Relaxed surfaces of KCrO2 (R-3m)

Miller indices refer to the conventional cell with roughly a = 3.0 Å, c = 17.8 Å. A slab's termination, or an adsorbate's site, needn't be the most stable one. Unless it was free, the lattice is the bulk crystal's, which may come from another functional.

A (10-14) slab (20 Cr, 20 K and 40 O atoms), relaxed in r2SCAN+U:
80
Lattice="7.5653 0 0 -2.6335 11.1721 0 0 0 25.1549" pbc="T T F"
K 5.166 1.048 7.608
K 6.399 3.843 7.607
K 0.066 6.634 7.608
K 1.3 9.429 7.607
O 2.485 0.563 7.851
O 3.711 3.363 7.857
O 4.951 6.149 7.851
O -1.388 8.949 7.857
Cr 1.98 2.452 8.195
Cr 3.215 5.252 8.205
Cr 4.446 8.038 8.195
Cr -1.885 10.838 8.205
O 0.115 1.611 8.275
O 1.356 4.4 8.292
O 2.581 7.197 8.275
O 3.822 9.986 8.292
O 1.876 2.489 10.107
O 3.122 5.275 10.118
O 4.342 8.075 10.107
O -1.978 10.861 10.118
K 3.302 0.191 10.254
Cr 0.034 1.628 10.307
K 4.536 2.986 10.259
Cr 1.27 4.431 10.321
K 5.768 5.777 10.254
Cr 2.5 7.214 10.307
K -0.564 8.572 10.259
Cr 3.736 10.017 10.321
O 5.796 0.762 10.523
O -0.526 3.549 10.536
O 0.696 6.348 10.523
O 1.94 9.135 10.536
O 0.021 1.63 12.333
O 1.265 4.418 12.346
O 2.486 7.216 12.333
O 3.731 10.004 12.346
Cr 5.769 0.758 12.572
K 2.605 2.159 12.577
Cr -0.56 3.56 12.583
K 3.838 4.952 12.577
Cr 0.67 6.344 12.572
K 5.071 7.745 12.577
Cr 1.906 9.146 12.583
K -1.262 10.538 12.577
O 5.189 2.688 12.822
O -1.155 5.486 12.809
O 0.09 8.274 12.822
O 1.311 11.072 12.809
O 5.735 0.77 14.618
O -0.586 3.556 14.632
O 0.636 6.356 14.618
O 1.88 9.142 14.632
Cr 5.175 2.69 14.848
Cr -1.16 5.473 14.834
Cr 0.076 8.276 14.848
Cr 1.306 11.06 14.834
K 0.674 1.333 14.896
K 1.907 4.128 14.901
K 3.14 6.919 14.896
K 4.373 9.714 14.901
O 3.333 1.829 15.048
O 4.554 4.629 15.037
O 5.799 7.415 15.048
O -0.546 10.215 15.037
O 5.094 2.707 16.88
O -1.246 5.505 16.863
O -0.005 8.294 16.88
O 1.22 11.091 16.863
Cr 3.229 1.866 16.96
Cr 4.461 4.652 16.95
Cr 5.695 7.452 16.96
Cr -0.639 10.238 16.95
O 1.499 0.955 17.298
O 2.725 3.755 17.304
O 3.965 6.541 17.298
O 5.191 9.341 17.304
K 6.376 0.476 17.548
K 0.044 3.27 17.547
K 1.276 6.062 17.548
K 2.51 8.856 17.547

A (0001) slab (8 Cr, 8 K and 16 O atoms), relaxed in r2SCAN+U:
32
Lattice="3.06 0 0 0 10.568 0 0 0 27.4602" pbc="T T F"
K 0 0.009 8.005
K 0 5.293 8.005
O 0 1.753 9.758
O 1.53 4.418 9.756
O 0 7.037 9.758
O 1.53 9.702 9.756
Cr 0 3.508 10.737
Cr 0 8.792 10.737
Cr 1.53 0.906 10.763
Cr 1.53 6.19 10.763
O 0 0.005 11.768
O 1.53 2.656 11.776
O 0 5.289 11.768
O 1.53 7.94 11.776
K 0 1.776 13.733
K 1.53 4.411 13.723
K 0 7.06 13.733
K 1.53 9.695 13.723
O 1.53 0.9 15.676
O 0 3.527 15.703
O 1.53 6.184 15.676
O 0 8.811 15.703
Cr 0 0.009 16.688
Cr 1.53 2.665 16.732
Cr 0 5.293 16.688
Cr 1.53 7.949 16.732
O 0 1.767 17.728
O 1.53 4.432 17.674
O 0 7.051 17.728
O 1.53 9.716 17.674
K 1.53 0.861 19.462
K 1.53 6.145 19.462

A (10-11) slab (8 Cr, 8 K and 16 O atoms), relaxed in r2SCAN+U:
32
Lattice="6.1201 0 0 1.53 6.0137 0 0 0 26.0162" pbc="T T F"
K 6.119 0.848 6.987
O 1.506 2.24 8.367
O 4.614 2.224 8.384
Cr 3.063 3.114 9.216
Cr 6.118 3.144 9.253
O 1.539 4.326 9.833
O 4.58 4.301 9.856
K 1.553 0.331 10.146
K 4.568 0.327 10.159
O 3.056 2.419 11.008
O 6.124 2.418 11.024
Cr 1.532 3.59 11.717
Cr 4.588 3.582 11.723
O 3.061 4.7 12.417
O 6.119 4.705 12.409
K 3.058 0.769 13.011
K 6.122 0.764 13.005
O 1.529 2.846 13.599
O 4.591 2.842 13.608
Cr 3.058 3.957 14.299
Cr 6.122 3.965 14.293
O 1.535 5.128 15.008
O 4.586 5.129 14.992
K 1.507 1.202 15.871
K 4.612 1.206 15.857
O 3.051 3.221 16.183
O 6.13 3.246 16.16
Cr 1.527 4.432 16.8
Cr 4.592 4.403 16.763
O 3.085 5.307 17.649
O 6.096 5.322 17.633
K 3.062 0.685 19.029

A (10-17) slab (24 Cr, 24 K and 48 O atoms), relaxed in r2SCAN+U:
96
Lattice="6.1201 0 0 0 17.1236 0 0 0 26.5765" pbc="T T F"
K 3.059 6.094 7.48
K 1.531 14.654 7.478
O 1.536 4.595 8.632
O 4.584 4.596 8.633
O 0.006 13.157 8.632
O 3.054 13.156 8.632
O 1.528 2.022 8.909
O 4.592 2.03 8.92
Cr 3.06 3.275 8.945
Cr 6.119 3.324 8.91
O 3.062 10.583 8.91
O 6.118 10.591 8.92
Cr 1.53 11.836 8.946
Cr 4.59 11.885 8.91
K 1.501 8.458 9.392
K 4.619 8.468 9.384
K 3.09 17.021 9.391
K 6.092 17.029 9.383
O 3.061 6.583 10.362
O 6.119 6.581 10.421
O 1.53 15.144 10.361
O 4.59 15.142 10.421
Cr 1.523 5.27 10.534
Cr 4.596 5.27 10.535
Cr 3.067 13.832 10.535
Cr 6.114 13.832 10.534
O 0.001 3.918 10.731
O 3.059 3.919 10.741
O 1.531 12.48 10.742
O 4.59 12.48 10.73
K 1.527 1.831 11.482
K 4.593 1.838 11.493
K 3.064 10.392 11.483
K 6.116 10.4 11.494
O 1.529 8.468 12.224
O 4.591 8.47 12.239
O 3.061 17.033 12.237
O 6.119 17.028 12.225
Cr 0 7.15 12.364
Cr 3.059 7.155 12.357
Cr 1.53 15.717 12.356
Cr 4.591 15.711 12.364
O 1.535 5.819 12.473
O 4.585 5.819 12.475
O 0.006 14.38 12.473
O 3.054 14.381 12.475
K 0 3.799 13.288
K 3.06 3.799 13.288
K 1.532 12.359 13.291
K 4.588 12.364 13.285
O 1.536 1.78 14.101
O 4.585 1.78 14.103
O 3.066 10.341 14.102
O 6.114 10.342 14.104
Cr 0 0.449 14.212
Cr 3.061 0.444 14.22
Cr 1.529 9.011 14.212
Cr 4.59 9.006 14.221
O 3.059 7.69 14.339
O 1.529 16.253 14.337
O 0.001 7.694 14.352
O 4.591 16.255 14.352
K 1.527 5.761 15.083
K 4.593 5.768 15.094
K 0.004 14.322 15.083
K 3.056 14.33 15.094
O 3.061 3.68 15.835
O 6.119 3.681 15.845
O 1.53 12.242 15.846
O 4.589 12.242 15.834
Cr 1.524 2.329 16.042
Cr 4.597 2.329 16.042
Cr 0.006 10.89 16.043
Cr 3.054 10.891 16.042
O 0.001 1.018 16.156
O 3.059 1.016 16.215
O 1.53 9.58 16.156
O 4.59 9.578 16.216
K 0.028 7.694 17.193
K 3.03 7.701 17.186
K 1.502 16.255 17.193
K 4.62 16.264 17.185
Cr 3.06 4.324 17.631
Cr 4.59 12.887 17.63
Cr 0.001 4.275 17.666
O 1.528 5.569 17.657
O 4.592 5.577 17.667
Cr 1.53 12.837 17.667
O 0.002 14.131 17.656
O 3.058 14.14 17.667
O 1.536 3.003 17.944
O 4.584 3.004 17.945
O 3.066 11.566 17.944
O 6.114 11.565 17.945
K 3.061 1.505 19.097
K 4.589 10.068 19.098
